Relaxed structures: I41/amd Sn(110) on I4/mmm MoSi2(101)

2 cells of Sn(110) on 2 of MoSi2(101), with [1-1-1] along [11-1]; the film is strained by +2.4% and +0.3% in the plane and −0.9% along its normal. The learned potential PET-MAD placed the film on the substrate, for up to three pairs of terminations. DFT then relaxed up to 6 Å on each side of the interface, with the rest of the substrate held and the rest of the film rigid, and the same atoms of each slab alone.

The interface (Mo8Si16Sn12), relaxed in r2SCAN+rVV10:
36
Lattice="-1.599 4.2231 0 -4.7969 -4.2231 0 0 0 35.84" pbc="T T F"
Si -3.197 -1.147 6.664
Si -1.599 3.076 6.664
Mo -4.795 0.642 7.561
Mo -1.597 0.642 7.561
Si -4.795 -1.813 8.467
Si -3.196 2.41 8.467
Si -4.796 -4.218 9.44
Si -3.198 0.005 9.44
Mo -3.198 -2.428 10.461
Mo -1.599 1.795 10.461
Si -4.797 -0.625 11.432
Si -1.599 -0.625 11.432
Si -4.799 -3.028 12.41
Si -3.202 1.192 12.409
Mo -3.205 -1.232 13.393
Mo -1.598 2.992 13.392
Si -4.815 0.56 14.399
Si -1.59 0.564 14.407
Si -3.184 2.375 15.311
Si -4.817 -1.831 15.405
Mo -3.173 -0.072 16.29
Mo -1.634 4.173 16.328
Si -3.146 -2.567 17.132
Si -1.679 1.753 17.239
Sn -2.048 -0.687 18.876
Sn -4.643 -2.904 19.303
Sn -2.99 1.391 21.041
Sn -5.396 -0.757 21.224
Sn -3.339 -1.782 23.146
Sn -1.054 0.304 23.173
Sn -4.266 0.294 25.196
Sn -1.867 2.406 25.196
Sn -4.673 -2.881 27.301
Sn -2.274 -0.769 27.301
Sn -5.453 -0.764 29.247
Sn -3.055 1.348 29.247

The strained slab of I41/amd Sn(110) alone (Sn12), relaxed in r2SCAN+rVV10:
12
Lattice="-1.599 4.2231 0 -4.7969 -4.2231 0 0 0 24" pbc="T T F"
Sn -5.083 -3.162 6.86
Sn -2.685 -1.05 6.861
Sn -5.221 -0.762 8.734
Sn -2.823 1.349 8.734
Sn -3.558 -2.04 10.975
Sn -1.16 0.072 10.975
Sn -3.953 0.237 12.996
Sn -1.555 2.349 12.996
Sn -4.361 -2.938 15.101
Sn -1.962 -0.826 15.101
Sn -5.141 -0.821 17.047
Sn -2.743 1.291 17.047
